Relaxed structures: In2ZrI6

Sheets with different numbers of (0001) layers were taken from layered In2ZrI6, stacked as in the bulk. Indices refer to the conventional cell of the ordered crystal (R-3). Each sheet stands free in vacuum, and its atoms and in-plane lattice relaxed.

In2ZrI6 (R-3), relaxed in r2SCAN+rVV10:
{"group": "R-3", "cell": {"a": 8.039, "c": 19.267}, "sites": [["I", "18f", 0.0144, 0.6019, 0.7521], ["In", "6c", 0, 0, 0.3022], ["Zr", "3a", 0, 0, 0]]}

In2ZrI6 (R-3), relaxed in rVV10:
{"group": "R-3", "cell": {"a": 8.15, "c": 19.033}, "sites": [["I", "18f", 0.0189, 0.6103, 0.7548], ["In", "6c", 0, 0, 0.3037], ["Zr", "3a", 0, 0, 0]]}

A sheet of In2ZrI6 (R-3), 1 layer, relaxed in r2SCAN+rVV10:
9
Lattice="8.0094 0 0 -4.0047 6.9364 0 0 0 16.3546" pbc="T T F"
I -0.714 2.232 6.517
I 2.429 5.203 6.517
I -1.715 6.438 6.517
In 4.005 2.312 7.634
Zr 0 0 8.177
In 0 4.624 8.72
I 5.72 0.498 9.838
I 1.576 1.734 9.838
I 4.718 4.705 9.838

A sheet of In2ZrI6 (R-3), 1 layer, relaxed in rVV10:
9
Lattice="8.0739 0 0 -4.037 6.9922 0 0 0 16.3546" pbc="T T F"
I -0.743 2.24 6.485
I 2.468 5.228 6.485
I -1.725 6.516 6.485
In 4.037 2.331 7.604
Zr 0 0 8.177
In 0 4.661 8.751
I 5.762 0.476 9.87
I 1.568 1.764 9.87
I 4.78 4.752 9.87

A sheet of In2ZrI6 (R-3), 2 layers, relaxed in r2SCAN+rVV10:
18
Lattice="8.0241 0 0 -4.0121 6.9491 0 0 0 22.6939" pbc="T T F"
I -0.732 2.247 6.472
I 2.432 5.191 6.472
I -1.7 6.46 6.472
In 4.012 2.316 7.604
Zr 0 0 8.093
In 0 4.633 8.752
I 5.743 0.463 9.777
I 1.541 1.744 9.777
I 4.752 4.742 9.777
I -1.541 2.889 12.917
I 2.281 4.17 12.917
I -0.74 6.839 12.917
In 0 0 13.942
Zr 0 4.633 14.601
In 4.012 2.316 15.09
I 0.732 2.386 16.222
I -2.312 5.122 16.222
I 1.58 6.391 16.222

A sheet of In2ZrI6 (R-3), 2 layers, relaxed in rVV10:
18
Lattice="8.1078 0 0 -4.0539 7.0215 0 0 0 22.6939" pbc="T T F"
I -0.773 2.256 6.468
I 2.487 5.224 6.468
I -1.714 6.563 6.468
In 4.054 2.341 7.629
Zr 0 0 8.119
In 0 4.681 8.788
I 5.805 0.428 9.838
I 1.522 1.78 9.838
I 4.835 4.813 9.838
I -1.522 2.901 12.856
I 2.303 4.253 12.856
I -0.781 6.889 12.856
In 0 0 13.906
Zr 0 4.681 14.575
In 4.054 2.341 15.065
I 0.773 2.425 16.226
I -2.34 5.139 16.226
I 1.567 6.478 16.226

A sheet of In2ZrI6 (R-3), 3 layers, relaxed in r2SCAN+rVV10:
27
Lattice="8.0302 0 0 -4.0151 6.9543 0 0 0 29.0332" pbc="T T F"
I -0.741 2.245 6.436
I 2.441 5.19 6.436
I -1.7 6.474 6.436
In 4.015 2.318 7.579
Zr 0 0 8.058
In 0 4.636 8.701
I 5.747 0.453 9.742
I 1.534 1.751 9.742
I 4.764 4.751 9.742
I -1.556 2.878 12.873
I 2.301 4.168 12.873
I -0.745 6.863 12.873
In 0 0 13.896
Zr 0 4.636 14.517
In 4.015 2.318 15.138
I 0.745 2.41 16.161
I -2.301 5.104 16.161
I 1.556 6.395 16.161
I 2.481 0.568 19.292
I 6.298 1.865 19.292
I 3.266 4.522 19.292
In 0 4.636 20.332
Zr 4.015 2.318 20.976
In 0 0 21.454
I 4.756 0.073 22.597
I 1.7 2.799 22.597
I 5.589 4.082 22.597

A sheet of In2ZrI6 (R-3), 3 layers, relaxed in rVV10:
27
Lattice="8.1194 0 0 -4.0597 7.0316 0 0 0 29.0332" pbc="T T F"
I -0.795 2.247 6.454
I 2.511 5.22 6.454
I -1.716 6.596 6.454
In 4.06 2.344 7.644
Zr 0 0 8.109
In 0 4.688 8.736
I 5.812 0.405 9.826
I 1.505 1.796 9.826
I 4.863 4.83 9.826
I -1.527 2.884 12.838
I 2.326 4.267 12.838
I -0.799 6.913 12.838
In 0 0 13.923
Zr 0 4.688 14.517
In 4.06 2.344 15.11
I 0.799 2.463 16.195
I -2.326 5.108 16.195
I 1.527 6.492 16.195
I 2.555 0.548 19.207
I 6.368 1.939 19.207
I 3.257 4.545 19.207
In 0 4.688 20.298
Zr 4.06 2.344 20.924
In 0 0 21.389
I 4.855 0.096 22.579
I 1.716 2.779 22.579
I 5.609 4.156 22.579

A sheet of In2ZrI6 (R-3), 4 layers, relaxed in r2SCAN+rVV10:
36
Lattice="8.0361 0 0 -4.0181 6.9595 0 0 0 35.3724" pbc="T T F"
I -0.745 2.245 6.427
I 2.446 5.192 6.427
I -1.701 6.482 6.427
In 4.018 2.32 7.577
Zr 0 0 8.047
In 0 4.64 8.688
I 5.752 0.449 9.731
I 1.531 1.753 9.731
I 4.771 4.757 9.731
I -1.552 2.876 12.847
I 2.303 4.177 12.847
I -0.751 6.866 12.847
In 0 0 13.878
Zr 0 4.64 14.488
In 4.018 2.32 15.106
I 0.753 2.416 16.132
I -2.302 5.099 16.132
I 1.549 6.403 16.132
I 2.469 0.556 19.24
I 6.32 1.86 19.24
I 3.265 4.543 19.24
In 0 4.64 20.266
Zr 4.018 2.32 20.885
In 0 0 21.494
I 4.769 0.094 22.525
I 1.715 2.782 22.525
I 5.57 4.083 22.525
I -0.753 2.202 25.641
I 2.487 5.206 25.641
I -1.734 6.51 25.641
In 4.018 2.32 26.685
Zr 0 0 27.326
In 0 4.64 27.796
I 5.719 0.478 28.946
I 1.572 1.767 28.946
I 4.763 4.714 28.946

A sheet of In2ZrI6 (R-3), 4 layers, relaxed in rVV10:
36
Lattice="8.1252 0 0 -4.0626 7.0366 0 0 0 35.3724" pbc="T T F"
I -0.798 2.247 6.441
I 2.516 5.222 6.441
I -1.718 6.604 6.441
In 4.063 2.346 7.635
Zr 0 0 8.096
In 0 4.691 8.717
I 5.816 0.402 9.813
I 1.503 1.799 9.813
I 4.869 4.836 9.813
I -1.522 2.882 12.821
I 2.327 4.277 12.821
I -0.805 6.914 12.821
In 0 0 13.92
Zr 0 4.691 14.501
In 4.063 2.346 15.083
I 0.807 2.47 16.181
I -2.327 5.103 16.181
I 1.52 6.501 16.181
I 2.542 0.536 19.191
I 6.39 1.934 19.191
I 3.255 4.567 19.191
In 0 4.691 20.29
Zr 4.063 2.346 20.872
In 0 0 21.453
I 4.868 0.123 22.551
I 1.735 2.759 22.551
I 5.585 4.154 22.551
I -0.806 2.201 25.559
I 2.56 5.238 25.559
I -1.753 6.635 25.559
In 4.063 2.346 26.655
Zr 0 0 27.276
In 0 4.691 27.737
I 5.781 0.432 28.931
I 1.547 1.814 28.931
I 4.861 4.79 28.931
